Relaxed structures: MgAl4O7

One point defect at a time was put into MgAl4O7: Mg vacancy; Al vacancy (site 1 of 2); Al interstitial. The perfect cell has 48 atoms. Its lattice was held, and the atoms relaxed.

MgAl4O7 (C2/c), relaxed in HSE06:
{"group": "C2/c", "cell": {"a": 12.353, "b": 8.659, "c": 5.265, "beta": 106.15}, "sites": [["Al", "8f", 0.1198, 0.4377, 0.2085], ["Al", "8f", 0.1513, 0.0833, 0.3284], ["Mg", "4e", 0, 0.2117, 0.75], ["O", "4e", 0, 0.4601, 0.75], ["O", "8f", 0.1067, 0.2442, 0.1261], ["O", "8f", 0.108, 0.078, 0.6195], ["O", "8f", 0.1987, 0.4434, 0.5509]]}

MgAl4O7 (C2/c), relaxed in PBEsol:
{"group": "C2/c", "cell": {"a": 12.373, "b": 8.703, "c": 5.27, "beta": 106.43}, "sites": [["Al", "8f", 0.1192, 0.4376, 0.2034], ["Al", "8f", 0.1512, 0.0837, 0.3288], ["Mg", "4e", 0, 0.2106, 0.75], ["O", "4e", 0, 0.459, 0.75], ["O", "8f", 0.1063, 0.2438, 0.1235], ["O", "8f", 0.108, 0.0781, 0.6201], ["O", "8f", 0.1982, 0.442, 0.5486]]}

A neutral Mg vacancy in MgAl4O7 (C2/c), 48-atom cell, spin-polarized, relaxed in HSE06:
47
Lattice="-4.7129 -4.3295 -5.0567 -4.7129 4.3295 -5.0567 7.6401 -4.3295 -5.0576" pbc="T T T"
Al -0.423 -3.606 -13.506
O -1.363 -3.683 -12.026
Mg -2.869 -2.529 -11.39
Al 1.744 -3.769 -11.206
Al -1.096 -5.083 -11.007
Al -7.369 -0.769 -10.96
O 1.763 -2.094 -10.755
O 0.564 -4.784 -10.36
O -5.731 -0.339 -10.411
O -2.029 -5.066 -9.522
O -2.065 -2.237 -9.528
O -8.368 -0.663 -9.537
Al -2.129 -0.541 -9.171
Al 0.68 0.713 -9.163
Mg 2.525 -1.845 -8.83
O -3.649 0.339 -8.755
Al 1.017 -4.888 -8.656
Al -5.206 -0.54 -8.699
O 2.564 -4 -8.595
Al -1.791 -3.632 -8.569
O -5.176 -2.174 -8.388
O 0.992 -6.544 -8.188
O 1.023 -0.692 -8.193
O -0.171 -3.829 -7.848
O -6.373 0.464 -7.843
O 4.685 -4.725 -7.409
O -1.574 -0.49 -7.424
O -2.867 -3.743 -7.107
O 3.333 -2.112 -6.973
O -2.78 2.2 -6.957
Al 3.336 -3.825 -6.692
Al 0.059 -0.74 -6.723
Al -2.772 0.507 -6.569
O 1.812 -4.701 -6.168
Al 0.284 -3.776 -6.125
O -4.311 -0.14 -6.02
O 0.346 -2.117 -5.687
O 0.377 0.632 -5.681
O 6.37 -3.65 -5.64
O 3.822 -3.829 -4.885
O -2.2 0.399 -4.859
O -3.562 -2.212 -4.3
Al -3.586 -0.525 -4.214
Al -0.589 0.725 -4.211
Mg 1.174 -1.882 -3.806
O -0.208 -0.613 -3.063
Al -1.353 -0.747 -1.727

A neutral Mg vacancy in MgAl4O7 (C2/c), 48-atom cell, spin-polarized, relaxed in PBEsol:
47
Lattice="-4.7084 -4.3513 -5.0435 -4.7084 4.3513 -5.0435 7.6643 -4.3513 -5.0738" pbc="T T T"
Al -0.387 -3.663 -13.473
O -1.341 -3.708 -12.01
Mg -2.855 -2.547 -11.384
Al 1.762 -3.796 -11.182
Al -1.087 -5.121 -10.985
O 1.794 -2.118 -10.754
O 0.587 -4.841 -10.367
O -5.68 -0.39 -10.373
O -2.021 -5.085 -9.503
O -2.05 -2.253 -9.539
O -8.33 -0.66 -9.513
Al -2.093 -0.556 -9.161
Al 0.748 0.72 -9.232
Mg 2.533 -1.83 -8.855
Al 1.026 -4.926 -8.652
Al -5.166 -0.533 -8.652
O -3.605 0.341 -8.662
O 2.569 -3.998 -8.618
Al -1.811 -3.636 -8.522
O -5.132 -2.198 -8.384
O 1.034 -6.59 -8.19
O 1.043 -0.691 -8.206
O -0.141 -3.832 -7.869
O -6.359 0.456 -7.817
O 4.679 -4.789 -7.446
O -1.558 -0.527 -7.405
O -2.793 -3.724 -7.06
O 3.355 -2.121 -7.001
O -2.791 2.222 -6.955
Al 3.346 -3.837 -6.681
Al 0.086 -0.757 -6.735
Al -2.786 0.51 -6.629
O 1.816 -4.724 -6.164
Al 0.282 -3.793 -6.147
O -4.312 -0.194 -6.015
Al -2.646 -5.08 -5.938
O 6.424 -3.696 -5.653
O 0.365 -2.136 -5.671
O 0.395 0.622 -5.682
O 3.816 -3.829 -4.884
O -2.218 0.459 -4.88
O -3.505 -2.168 -4.181
Al -3.602 -0.451 -4.231
Al -0.589 0.701 -4.229
Mg 1.184 -1.87 -3.799
O -0.278 -0.654 -3.098
Al -1.348 -0.709 -1.674

A neutral Mg vacancy in MgAl4O7 (C2/c), 48-atom cell, spin-polarized, relaxed in r2SCAN:
47
Lattice="-4.7114 -4.324 -5.0757 -4.7114 4.324 -5.0757 7.6203 -4.324 -5.0604" pbc="T T T"
Al -0.427 -3.643 -13.509
O -1.382 -3.683 -12.052
Mg -2.89 -2.51 -11.44
Al 1.732 -3.768 -11.232
Al -1.112 -5.086 -11.028
Al -7.372 -0.756 -11.022
O 1.772 -2.095 -10.793
O -5.726 -0.342 -10.453
O 0.547 -4.777 -10.395
O -2.094 -2.243 -9.568
O -8.331 -0.661 -9.563
O -2.046 -5.071 -9.55
Al 0.697 0.716 -9.25
Al -2.128 -0.56 -9.164
Mg 2.499 -1.83 -8.863
Al 0.986 -4.88 -8.687
Al -5.202 -0.538 -8.744
O -3.64 0.328 -8.727
O 2.529 -3.974 -8.619
Al -1.845 -3.632 -8.583
O -5.164 -2.17 -8.416
O 0.984 -6.539 -8.225
O 1.007 -0.687 -8.228
O -0.202 -3.812 -7.891
O -6.358 0.461 -7.87
O 4.652 -4.761 -7.439
O -1.583 -0.538 -7.419
O -2.903 -3.757 -7.139
O 3.331 -2.113 -6.996
O -2.785 2.187 -6.978
Al 0.066 -0.742 -6.751
Al 3.317 -3.821 -6.674
Al -2.78 0.492 -6.608
O 1.779 -4.694 -6.2
Al 0.26 -3.763 -6.181
O -4.307 -0.174 -6.013
O 0.347 -2.117 -5.695
O 0.371 0.634 -5.707
O 6.356 -3.65 -5.647
O 3.777 -3.826 -4.874
O -2.203 0.428 -4.878
O -3.51 -2.162 -4.209
Al -3.605 -0.45 -4.239
Al -0.585 0.735 -4.238
Mg 1.18 -1.898 -3.81
O -0.219 -0.611 -3.081
Al -1.338 -0.686 -1.68

A neutral Al vacancy (site 1 of 2) in MgAl4O7 (C2/c), 48-atom cell, spin-polarized, relaxed in HSE06:
47
Lattice="-4.7129 -4.3295 -5.0567 -4.7129 4.3295 -5.0567 7.6401 -4.3295 -5.0576" pbc="T T T"
Al -0.419 -3.624 -13.473
O -1.375 -3.659 -11.986
Mg -2.892 -2.456 -11.412
Al 1.708 -3.802 -11.148
Al -1.113 -5.049 -10.915
Al -7.301 -0.717 -10.939
O 1.782 -2.115 -10.788
O 0.543 -4.781 -10.267
O -5.618 -0.433 -10.34
O -2.087 -4.991 -9.465
O -1.981 -2.227 -9.517
O -8.28 -0.691 -9.48
Mg 2.536 -1.809 -8.888
O 2.605 -3.911 -8.722
Al -5.146 -0.536 -8.631
Al 1.054 -4.84 -8.522
O -3.708 0.442 -8.501
Al -1.873 -3.634 -8.384
O 1.08 -6.553 -8.257
O -5.076 -2.229 -8.262
O 0.962 -0.666 -8.26
O -0.204 -3.788 -7.826
O -6.414 0.388 -7.788
O 4.586 -4.823 -7.444
O -1.624 -0.689 -7.029
O -2.833 -3.644 -6.939
O 3.341 -2.098 -6.902
O -2.775 2.254 -6.924
Al -2.953 0.525 -6.821
Al 3.281 -3.84 -6.743
Al 0.168 -0.738 -6.697
O 1.744 -4.717 -6.469
Mg -4.358 -2.517 -6.316
Al 0.286 -3.773 -6.114
O -4.383 -0.376 -6.081
O 6.487 -3.682 -5.705
O 0.468 -2.123 -5.684
O 0.378 0.681 -5.683
O 3.838 -3.61 -4.964
O -2.269 0.427 -4.973
O -3.601 -2.262 -4.405
Al 5.533 -3.579 -4.245
Al -3.555 -0.536 -4.193
Al -0.648 0.706 -4.248
Mg 1.135 -1.865 -3.758
O -0.407 -0.677 -3.175
Al -1.405 -0.732 -1.732

A neutral Al vacancy (site 1 of 2) in MgAl4O7 (C2/c), 48-atom cell, spin-polarized, relaxed in PBEsol:
47
Lattice="-4.7084 -4.3513 -5.0435 -4.7084 4.3513 -5.0435 7.6643 -4.3513 -5.0738" pbc="T T T"
Al -0.383 -3.626 -13.495
O -1.42 -3.72 -12.043
Mg -2.893 -2.463 -11.384
Al 1.797 -3.827 -11.036
Al -1.112 -5.077 -10.917
Al -7.246 -0.803 -10.916
O 1.818 -2.093 -10.778
O -5.601 -0.519 -10.255
O 0.517 -4.805 -10.249
O -2.097 -2.41 -9.548
O -8.27 -0.701 -9.469
O -2.098 -4.904 -9.437
O 2.593 -3.961 -9.094
Mg 2.603 -1.861 -8.873
O -3.699 0.485 -8.809
Al 1.097 -4.816 -8.475
Al -5.134 -0.547 -8.461
Al -1.783 -3.569 -8.268
O 1.177 -6.534 -8.214
O -5.155 -2.293 -8.239
O 1.114 -0.651 -8.215
O -0.141 -3.803 -7.676
O -6.437 0.464 -7.722
O 4.58 -4.766 -7.362
O -1.604 -0.8 -7.298
Al -2.856 0.44 -6.968
O -2.779 2.205 -6.979
O -2.839 -3.723 -6.887
O 3.314 -2.137 -6.909
Al 0.099 -0.767 -6.761
O 1.866 -4.693 -6.501
O -4.405 -0.433 -6.507
Al 3.41 -3.817 -6.381
Mg -4.327 -2.525 -6.334
Al 0.41 -3.824 -5.856
O 0.302 0.686 -5.756
O 6.543 -3.677 -5.684
O 0.451 -2.085 -5.67
O -2.345 0.416 -5.017
O 3.924 -3.604 -4.723
O -3.602 -2.221 -4.4
Al -0.702 0.721 -4.302
Al 5.594 -3.554 -4.191
Al -3.507 -0.518 -4.049
Mg 1.097 -1.79 -3.77
O -0.477 -0.672 -3.204
Al -1.396 -0.714 -1.699

A neutral Al vacancy (site 1 of 2) in MgAl4O7 (C2/c), 48-atom cell, spin-polarized, relaxed in r2SCAN:
47
Lattice="-4.7114 -4.324 -5.0757 -4.7114 4.324 -5.0757 7.6203 -4.324 -5.0604" pbc="T T T"
Al -0.431 -3.626 -13.522
O -1.413 -3.669 -12.06
Mg -2.92 -2.446 -11.468
Al 1.699 -3.788 -11.188
Al -7.29 -0.744 -10.97
Al -1.127 -5.003 -10.936
O 1.783 -2.104 -10.822
O -5.606 -0.458 -10.37
O 0.526 -4.746 -10.293
O -2.09 -2.356 -9.607
O -2.105 -4.915 -9.479
O -8.267 -0.715 -9.509
Mg 2.508 -1.807 -8.919
O 2.591 -3.889 -8.744
Al -5.141 -0.556 -8.659
Al 1.039 -4.81 -8.548
O -3.693 0.426 -8.545
Al -1.873 -3.577 -8.354
O 1.057 -6.524 -8.286
O -5.104 -2.242 -8.267
O 0.931 -0.667 -8.292
O -0.203 -3.761 -7.818
O -6.401 0.397 -7.827
O 4.575 -4.811 -7.452
O -1.645 -0.741 -7.081
O -2.758 2.233 -6.96
O -2.837 -3.649 -6.916
O 3.336 -2.086 -6.882
Al -2.929 0.497 -6.849
Al 3.286 -3.835 -6.71
Al 0.128 -0.749 -6.728
O 1.75 -4.711 -6.473
Mg -4.356 -2.506 -6.329
Al 0.296 -3.772 -6.107
O -4.379 -0.377 -6.114
O 6.472 -3.674 -5.702
O 0.47 -2.114 -5.686
O 0.344 0.678 -5.729
O 3.818 -3.57 -4.964
O -2.271 0.431 -4.982
O -3.597 -2.254 -4.42
Al 5.492 -3.559 -4.254
Al -0.636 0.704 -4.264
Al -3.556 -0.53 -4.194
Mg 1.143 -1.857 -3.764
O -0.398 -0.682 -3.188
Al -1.394 -0.722 -1.74

A neutral Al interstitial in MgAl4O7 (C2/c), 48-atom cell, spin-polarized, relaxed in HSE06:
49
Lattice="-4.7129 -4.3295 -5.0567 -4.7129 4.3295 -5.0567 7.6401 -4.3295 -5.0576" pbc="T T T"
Al -0.432 -3.689 -13.436
O -1.38 -3.654 -11.983
Mg -2.924 -2.513 -11.355
Al 1.74 -3.797 -11.153
Al -7.312 -0.837 -10.984
Al -1.141 -5.073 -10.929
O 1.782 -2.12 -10.774
O -5.583 -0.865 -10.521
O 0.55 -4.784 -10.301
O -8.278 -0.668 -9.528
O -2.024 -4.968 -9.403
O -2.147 -2.2 -9.42
Al -2.135 -0.47 -9.235
O -3.761 0.327 -8.997
Mg 2.523 -1.799 -8.838
Al -5.278 -0.587 -8.794
O 2.539 -3.944 -8.683
Al 0.98 -4.846 -8.559
Al -1.815 -3.554 -8.394
O 1.009 -0.655 -8.255
O 1.083 -6.539 -8.238
O -5.11 -2.204 -8.205
O -6.396 0.358 -7.791
O -0.179 -3.804 -7.731
O -1.558 -0.228 -7.541
O 4.575 -4.832 -7.412
O 3.492 -2.055 -7.024
O -2.997 2.198 -7.006
O -2.782 -3.57 -6.823
Al 0.068 -0.768 -6.754
Al 3.338 -3.754 -6.674
Al -2.756 0.549 -6.521
Mg -4.543 -2.472 -6.359
O 1.867 -4.737 -6.25
O -4.31 -0.337 -6.089
Al 0.34 -3.776 -5.951
O 0.902 -2.091 -5.878
O 6.45 -3.666 -5.67
O 0.311 0.618 -5.661
Al -1.884 -2.375 -5.453
O 3.821 -3.768 -4.926
O -2.365 0.681 -4.767
O -3.481 -2.241 -4.416
Al 5.445 -3.586 -4.215
Al -0.659 0.75 -4.215
Al -3.584 -0.448 -4.093
Mg 1.112 -1.803 -3.868
O -0.416 -0.639 -3.144
Al -1.419 -0.727 -1.688

A neutral Al interstitial in MgAl4O7 (C2/c), 48-atom cell, spin-polarized, relaxed in PBEsol:
49
Lattice="-4.7084 -4.3513 -5.0435 -4.7084 4.3513 -5.0435 7.6643 -4.3513 -5.0738" pbc="T T T"
Al -0.409 -3.707 -13.429
O -1.357 -3.673 -11.968
Mg -2.899 -2.529 -11.344
Al 1.767 -3.817 -11.135
Al -7.296 -0.838 -10.967
Al -1.12 -5.105 -10.919
O 1.813 -2.13 -10.764
O -5.556 -0.882 -10.51
O 0.577 -4.823 -10.29
O -8.271 -0.674 -9.508
O -2.01 -4.999 -9.391
O -2.13 -2.213 -9.43
Al -2.117 -0.478 -9.238
O -3.74 0.333 -8.971
Mg 2.55 -1.805 -8.847
Al -5.269 -0.589 -8.77
O 2.564 -3.955 -8.683
Al 1.004 -4.873 -8.538
Al -1.806 -3.568 -8.39
O 1.036 -0.657 -8.26
O 1.106 -6.576 -8.225
O -5.094 -2.214 -8.18
O -6.389 0.369 -7.767
O -0.162 -3.809 -7.729
O -1.542 -0.26 -7.528
O 4.595 -4.868 -7.424
O 3.515 -2.061 -7.043
O -2.984 2.212 -7.008
O -2.768 -3.58 -6.815
Al 0.095 -0.768 -6.757
Al 3.356 -3.77 -6.698
Al -2.748 0.553 -6.526
O 1.879 -4.764 -6.259
Mg -4.528 -2.488 -6.333
O -4.3 -0.344 -6.069
Al 0.348 -3.799 -5.945
O 0.916 -2.104 -5.877
O 6.474 -3.685 -5.686
O 0.332 0.622 -5.66
Al -1.853 -2.376 -5.417
O 3.829 -3.772 -4.936
O -2.362 0.706 -4.762
O -3.494 -2.257 -4.411
Al 5.465 -3.598 -4.23
Al -0.647 0.76 -4.213
Al -3.58 -0.451 -4.1
Mg 1.12 -1.811 -3.869
O -0.407 -0.646 -3.147
Al -1.416 -0.735 -1.686

A neutral Al interstitial in MgAl4O7 (C2/c), 48-atom cell, spin-polarized, relaxed in r2SCAN:
49
Lattice="-4.7114 -4.324 -5.0757 -4.7114 4.324 -5.0757 7.6203 -4.324 -5.0604" pbc="T T T"
Al -0.461 -3.685 -13.468
O -1.401 -3.646 -12.008
Mg -2.938 -2.5 -11.384
Al 1.717 -3.793 -11.193
Al -1.16 -5.071 -10.958
Al -7.318 -0.839 -11.02
O 1.767 -2.119 -10.797
O -5.587 -0.866 -10.559
O 0.536 -4.783 -10.333
O -8.281 -0.67 -9.561
O -2.03 -4.969 -9.422
O -2.16 -2.197 -9.443
Al -2.145 -0.464 -9.262
O -3.769 0.335 -9.018
Mg 2.509 -1.81 -8.858
Al -5.284 -0.585 -8.829
O 2.522 -3.941 -8.691
Al 0.961 -4.841 -8.591
Al -1.826 -3.55 -8.416
O 1.073 -6.531 -8.255
O 1 -0.661 -8.278
O -5.113 -2.2 -8.233
O -0.188 -3.796 -7.753
O -6.401 0.364 -7.827
O -1.56 -0.222 -7.567
O 4.559 -4.835 -7.421
O 3.494 -2.052 -7.046
O -3.005 2.196 -7.026
O -2.789 -3.56 -6.838
Al 0.062 -0.773 -6.771
Al 3.327 -3.749 -6.683
Al -2.757 0.546 -6.538
Mg -4.552 -2.454 -6.382
O 1.858 -4.732 -6.248
O -4.314 -0.338 -6.112
Al 0.331 -3.764 -5.971
O 0.924 -2.086 -5.898
O 6.433 -3.66 -5.676
O 0.304 0.616 -5.676
Al -1.898 -2.372 -5.483
O 3.808 -3.751 -4.933
O -2.368 0.684 -4.779
O -3.484 -2.24 -4.433
Al 5.432 -3.583 -4.217
Al -0.659 0.749 -4.226
Al -3.582 -0.449 -4.099
Mg 1.109 -1.813 -3.875
O -0.413 -0.641 -3.154
Al -1.414 -0.727 -1.693
